Relaxed structures from a DFT study of SiF2 adsorbed on Si-terminated NiSi2(111)

They can include metastable forms and reference structures, such as a clean host or a free molecule. Learned potentials proposed many of the starting structures, and made any amorphous part.

A slab (F2Ni36Si73), relaxed in rev-vdW-DF2 with the first 54 atoms held:
111
Lattice="11.5344 0 0 -5.7672 9.9891 0 0 0 27.5" pbc="T T F"
Si 0 2.22 6
Si 3.845 2.22 6
Si 7.69 2.22 6
Si -1.922 5.55 6
Si 1.922 5.55 6
Si 5.767 5.55 6
Si -3.845 8.879 6
Si 0 8.879 6
Si 3.845 8.879 6
Ni 1.922 1.11 6.785
Ni 5.767 1.11 6.785
Ni 9.612 1.11 6.785
Ni 0 4.44 6.785
Ni 3.845 4.44 6.785
Ni 7.69 4.44 6.785
Ni -1.922 7.769 6.785
Ni 1.922 7.769 6.785
Ni 5.767 7.769 6.785
Si 0 0 7.57
Si 3.845 0 7.57
Si 7.69 0 7.57
Si -1.922 3.33 7.57
Si 1.922 3.33 7.57
Si 5.767 3.33 7.57
Si -3.845 6.659 7.57
Si 0 6.659 7.57
Si 3.845 6.659 7.57
Si 1.922 1.11 9.139
Si 5.767 1.11 9.139
Si 9.612 1.11 9.139
Si 0 4.44 9.139
Si 3.845 4.44 9.139
Si 7.69 4.44 9.139
Si -1.922 7.769 9.139
Si 1.922 7.769 9.139
Si 5.767 7.769 9.139
Ni 0 0 9.924
Ni 3.845 0 9.924
Ni 7.69 0 9.924
Ni -1.922 3.33 9.924
Ni 1.922 3.33 9.924
Ni 5.767 3.33 9.924
Ni -3.845 6.659 9.924
Ni 0 6.659 9.924
Ni 3.845 6.659 9.924
Si 0 2.22 10.709
Si 3.845 2.22 10.709
Si 7.69 2.22 10.709
Si -1.922 5.55 10.709
Si 1.922 5.55 10.709
Si 5.767 5.55 10.709
Si -3.845 8.879 10.709
Si 0 8.879 10.709
Si 3.845 8.879 10.709
Si -1.893 3.309 12.278
Si 1.956 3.3 12.275
Si 5.804 3.316 12.279
Si 0.024 6.648 12.274
Si 3.873 6.64 12.271
Si -3.815 6.661 12.271
Si -5.721 9.958 12.271
Si -1.878 9.978 12.278
Si 1.959 9.972 12.28
Ni 0.039 2.172 13.043
Ni -1.91 5.546 13.042
Ni 3.881 2.208 13.063
Ni 7.726 2.203 13.062
Ni 1.951 5.527 13.06
Ni 5.799 5.548 13.052
Ni 3.891 8.849 13.053
Ni -3.784 8.874 13.099
Ni 0.04 8.856 13.065
Si 0.013 4.407 13.744
Si 3.887 4.425 13.839
Si 1.968 7.75 13.843
Si 1.97 1.106 13.904
Si 5.804 1.088 13.865
Si 9.65 1.078 13.854
Si 7.716 4.426 13.853
Si -1.866 7.747 13.905
Si 5.821 7.76 13.866
Si 0.057 2.155 15.443
Si 7.755 2.194 15.449
Si -1.896 5.537 15.443
Si 1.939 5.496 15.432
Si 5.817 5.536 15.433
Si 3.91 8.834 15.435
Si 3.924 2.197 15.462
Si -3.745 8.875 15.491
Si 0.076 8.864 15.465
Ni -0.039 4.354 15.969
Ni 3.897 4.428 16.131
Ni 1.993 7.722 16.136
Ni 9.664 1.042 16.159
Ni 2.005 1.122 16.232
Ni 5.844 1.09 16.171
Ni 7.714 4.423 16.159
Ni -1.817 7.742 16.23
Ni 5.86 7.759 16.173
Si -1.889 3.287 16.876
Si 5.802 3.317 16.895
Si -3.762 6.63 16.902
Si 3.921 6.641 16.877
Si 1.982 9.932 16.902
Si -5.699 9.983 16.901
Si -1.841 9.975 16.936
Si 1.927 3.415 16.989
Si 0.127 6.528 16.988
Si 1.025 4.973 18.622
F -0.112 4.316 19.558
F 2.078 5.581 19.685

A slab (F2Ni36Si73), relaxed in rev-vdW-DF2 with the first 54 atoms held:
111
Lattice="11.5344 0 0 -5.7672 9.9891 0 0 0 27.5" pbc="T T F"
Si 0 2.22 6
Si 3.845 2.22 6
Si 7.69 2.22 6
Si -1.922 5.55 6
Si 1.922 5.55 6
Si 5.767 5.55 6
Si -3.845 8.879 6
Si 0 8.879 6
Si 3.845 8.879 6
Ni 1.922 1.11 6.785
Ni 5.767 1.11 6.785
Ni 9.612 1.11 6.785
Ni 0 4.44 6.785
Ni 3.845 4.44 6.785
Ni 7.69 4.44 6.785
Ni -1.922 7.769 6.785
Ni 1.922 7.769 6.785
Ni 5.767 7.769 6.785
Si 0 0 7.57
Si 3.845 0 7.57
Si 7.69 0 7.57
Si -1.922 3.33 7.57
Si 1.922 3.33 7.57
Si 5.767 3.33 7.57
Si -3.845 6.659 7.57
Si 0 6.659 7.57
Si 3.845 6.659 7.57
Si 1.922 1.11 9.139
Si 5.767 1.11 9.139
Si 9.612 1.11 9.139
Si 0 4.44 9.139
Si 3.845 4.44 9.139
Si 7.69 4.44 9.139
Si -1.922 7.769 9.139
Si 1.922 7.769 9.139
Si 5.767 7.769 9.139
Ni 0 0 9.924
Ni 3.845 0 9.924
Ni 7.69 0 9.924
Ni -1.922 3.33 9.924
Ni 1.922 3.33 9.924
Ni 5.767 3.33 9.924
Ni -3.845 6.659 9.924
Ni 0 6.659 9.924
Ni 3.845 6.659 9.924
Si 0 2.22 10.709
Si 3.845 2.22 10.709
Si 7.69 2.22 10.709
Si -1.922 5.55 10.709
Si 1.922 5.55 10.709
Si 5.767 5.55 10.709
Si -3.845 8.879 10.709
Si 0 8.879 10.709
Si 3.845 8.879 10.709
Si 0.035 0 12.271
Si -1.9 3.317 12.278
Si 1.939 3.299 12.271
Si 5.795 3.312 12.279
Si -3.816 6.644 12.279
Si 0.03 6.63 12.275
Si 3.88 6.638 12.278
Si -1.888 9.969 12.271
Si 1.963 9.977 12.275
Ni 1.952 5.503 13.043
Ni 3.9 8.877 13.043
Ni 0.01 2.213 13.101
Ni 3.867 2.191 13.053
Ni 7.719 2.197 13.061
Ni -1.888 5.535 13.061
Ni 5.799 5.531 13.061
Ni -3.809 8.874 13.053
Ni 0.038 8.857 13.06
Si 1.979 7.737 13.745
Si 5.795 1.092 13.842
Si -1.893 7.753 13.842
Si 1.942 1.098 13.866
Si 9.63 1.089 13.905
Si 0.027 4.434 13.905
Si 3.879 4.408 13.854
Si 7.727 4.418 13.864
Si 5.812 7.755 13.854
Si 3.886 2.174 15.434
Si 1.975 5.485 15.442
Si 5.813 5.523 15.447
Si 0.093 8.826 15.433
Si -3.784 8.866 15.434
Si 3.927 8.866 15.442
Si 0.005 2.216 15.492
Si 7.724 2.203 15.464
Si -1.891 5.527 15.464
Ni 2.069 7.685 15.97
Ni 5.806 1.064 16.134
Ni -1.862 7.758 16.134
Ni 1.938 1.1 16.17
Ni 9.615 1.078 16.231
Ni 3.903 4.374 16.159
Ni 7.725 4.419 16.17
Ni 0.029 4.452 16.231
Ni 5.854 7.752 16.159
Si -1.897 3.314 16.94
Si 1.961 3.323 16.901
Si 5.813 3.273 16.896
Si -3.772 6.648 16.896
Si 3.918 6.617 16.87
Si -5.743 9.959 16.901
Si -1.892 9.971 16.881
Si 0.106 6.744 16.99
Si 1.9 9.854 16.991
Si 1.001 8.301 18.628
F 2.142 7.642 19.557
F -0.041 8.903 19.704

A slab (F2Ni36Si73), relaxed in rev-vdW-DF2 with the first 54 atoms held:
111
Lattice="11.5344 0 0 -5.7672 9.9891 0 0 0 27.5" pbc="T T F"
Si 0 2.22 6
Si 3.845 2.22 6
Si 7.69 2.22 6
Si -1.922 5.55 6
Si 1.922 5.55 6
Si 5.767 5.55 6
Si -3.845 8.879 6
Si 0 8.879 6
Si 3.845 8.879 6
Ni 1.922 1.11 6.785
Ni 5.767 1.11 6.785
Ni 9.612 1.11 6.785
Ni 0 4.44 6.785
Ni 3.845 4.44 6.785
Ni 7.69 4.44 6.785
Ni -1.922 7.769 6.785
Ni 1.922 7.769 6.785
Ni 5.767 7.769 6.785
Si 0 0 7.57
Si 3.845 0 7.57
Si 7.69 0 7.57
Si -1.922 3.33 7.57
Si 1.922 3.33 7.57
Si 5.767 3.33 7.57
Si -3.845 6.659 7.57
Si 0 6.659 7.57
Si 3.845 6.659 7.57
Si 1.922 1.11 9.139
Si 5.767 1.11 9.139
Si 9.612 1.11 9.139
Si 0 4.44 9.139
Si 3.845 4.44 9.139
Si 7.69 4.44 9.139
Si -1.922 7.769 9.139
Si 1.922 7.769 9.139
Si 5.767 7.769 9.139
Ni 0 0 9.924
Ni 3.845 0 9.924
Ni 7.69 0 9.924
Ni -1.922 3.33 9.924
Ni 1.922 3.33 9.924
Ni 5.767 3.33 9.924
Ni -3.845 6.659 9.924
Ni 0 6.659 9.924
Ni 3.845 6.659 9.924
Si 0 2.22 10.709
Si 3.845 2.22 10.709
Si 7.69 2.22 10.709
Si -1.922 5.55 10.709
Si 1.922 5.55 10.709
Si 5.767 5.55 10.709
Si -3.845 8.879 10.709
Si 0 8.879 10.709
Si 3.845 8.879 10.709
Si 3.875 0.001 12.271
Si -1.885 3.312 12.28
Si 1.969 3.298 12.271
Si 5.812 3.319 12.279
Si -3.807 6.646 12.279
Si 0.03 6.639 12.278
Si 3.879 6.63 12.275
Si -5.739 9.969 12.271
Si 1.946 9.978 12.274
Ni 1.962 5.501 13.043
Ni 0.013 8.876 13.042
Ni 0.047 2.189 13.053
Ni 3.906 2.214 13.1
Ni 7.73 2.197 13.065
Ni -1.885 5.532 13.062
Ni 5.804 5.537 13.063
Ni -3.812 8.877 13.052
Ni 3.874 8.856 13.06
Si 1.936 7.736 13.744
Si 9.658 1.09 13.843
Si 5.81 7.755 13.839
Si 1.976 1.1 13.866
Si 5.824 1.087 13.906
Si 0.038 4.407 13.854
Si 3.893 4.435 13.903
Si 7.727 4.418 13.865
Si -1.895 7.755 13.853
Si 0.066 2.174 15.434
Si -1.856 5.523 15.45
Si 1.98 5.484 15.443
Si 3.862 8.825 15.432
Si -3.795 8.865 15.433
Si 0.028 8.866 15.444
Si 3.946 2.215 15.491
Si 7.766 2.204 15.466
Si 5.847 5.527 15.462
Ni 1.884 7.683 15.969
Ni 9.683 1.062 16.136
Ni 5.819 7.757 16.131
Ni 2.015 1.099 16.173
Ni 5.873 1.081 16.231
Ni 0.053 4.372 16.158
Ni 7.767 4.42 16.171
Ni 3.928 4.451 16.232
Ni -1.898 7.752 16.159
Si -1.862 3.272 16.903
Si 1.992 3.323 16.901
Si 5.849 3.315 16.936
Si -3.81 6.646 16.895
Si 0.034 6.616 16.876
Si -5.691 9.97 16.877
Si -1.839 9.959 16.902
Si 3.85 6.744 16.988
Si 2.05 9.857 16.988
Si 2.945 8.299 18.623
F 1.809 7.641 19.56
F 3.999 8.905 19.685

A slab (F2Ni36Si73), relaxed in rev-vdW-DF2 with the first 54 atoms held:
111
Lattice="11.5344 0 0 -5.7672 9.9891 0 0 0 27.5" pbc="T T F"
Si 0 2.22 6
Si 3.845 2.22 6
Si 7.69 2.22 6
Si -1.922 5.55 6
Si 1.922 5.55 6
Si 5.767 5.55 6
Si -3.845 8.879 6
Si 0 8.879 6
Si 3.845 8.879 6
Ni 1.922 1.11 6.785
Ni 5.767 1.11 6.785
Ni 9.612 1.11 6.785
Ni 0 4.44 6.785
Ni 3.845 4.44 6.785
Ni 7.69 4.44 6.785
Ni -1.922 7.769 6.785
Ni 1.922 7.769 6.785
Ni 5.767 7.769 6.785
Si 0 0 7.57
Si 3.845 0 7.57
Si 7.69 0 7.57
Si -1.922 3.33 7.57
Si 1.922 3.33 7.57
Si 5.767 3.33 7.57
Si -3.845 6.659 7.57
Si 0 6.659 7.57
Si 3.845 6.659 7.57
Si 1.922 1.11 9.139
Si 5.767 1.11 9.139
Si 9.612 1.11 9.139
Si 0 4.44 9.139
Si 3.845 4.44 9.139
Si 7.69 4.44 9.139
Si -1.922 7.769 9.139
Si 1.922 7.769 9.139
Si 5.767 7.769 9.139
Ni 0 0 9.924
Ni 3.845 0 9.924
Ni 7.69 0 9.924
Ni -1.922 3.33 9.924
Ni 1.922 3.33 9.924
Ni 5.767 3.33 9.924
Ni -3.845 6.659 9.924
Ni 0 6.659 9.924
Ni 3.845 6.659 9.924
Si 0 2.22 10.709
Si 3.845 2.22 10.709
Si 7.69 2.22 10.709
Si -1.922 5.55 10.709
Si 1.922 5.55 10.709
Si 5.767 5.55 10.709
Si -3.845 8.879 10.709
Si 0 8.879 10.709
Si 3.845 8.879 10.709
Si -1.889 3.31 12.269
Si 1.956 3.305 12.274
Si 5.789 3.307 12.281
Si 0.03 6.639 12.266
Si 3.881 6.638 12.269
Si -3.814 6.652 12.281
Si -5.729 9.973 12.274
Si -1.892 9.972 12.275
Si 1.955 9.973 12.266
Ni 1.954 5.529 13.047
Ni 0.04 8.856 13.049
Ni 3.878 8.861 13.047
Ni 0.035 2.199 13.071
Ni 3.866 2.188 13.097
Ni 7.726 2.203 13.056
Ni -1.89 5.526 13.056
Ni 5.804 5.529 13.061
Ni -3.807 8.877 13.096
Si 5.809 1.086 13.838
Si 9.644 1.087 13.846
Si 0.035 4.423 13.846
Si 3.88 4.418 13.85
Si -1.881 7.745 13.838
Si 1.971 7.741 13.837
Si 5.803 7.75 13.85
Si 1.946 1.096 13.919
Si 7.725 4.419 13.855
Si 0.04 2.196 15.445
Si 7.733 2.192 15.437
Si -1.877 5.527 15.437
Si 1.979 5.521 15.413
Si 5.827 5.516 15.446
Si 0.114 8.814 15.407
Si 3.897 8.845 15.412
Si 3.888 2.158 15.49
Si -3.77 8.872 15.489
Ni 5.836 1.058 16.131
Ni 9.653 1.079 16.15
Ni 0.047 4.419 16.15
Ni 3.898 4.398 16.149
Ni -1.843 7.737 16.13
Ni 5.829 7.745 16.148
Ni 7.743 4.41 16.16
Ni 2.011 7.718 16.155
Ni 1.919 1.111 16.312
Si -1.878 3.304 16.879
Si 5.825 3.282 16.919
Si 1.957 3.37 16.906
Si -3.775 6.635 16.919
Si 0.061 6.636 16.891
Si 3.917 6.618 16.868
Si 1.973 9.947 16.891
Si 5.749 9.94 16.906
Si -1.726 9.878 16.967
Si 2.523 0.75 18.469
F 3.012 1.917 19.462
F -3.996 9.71 19.45
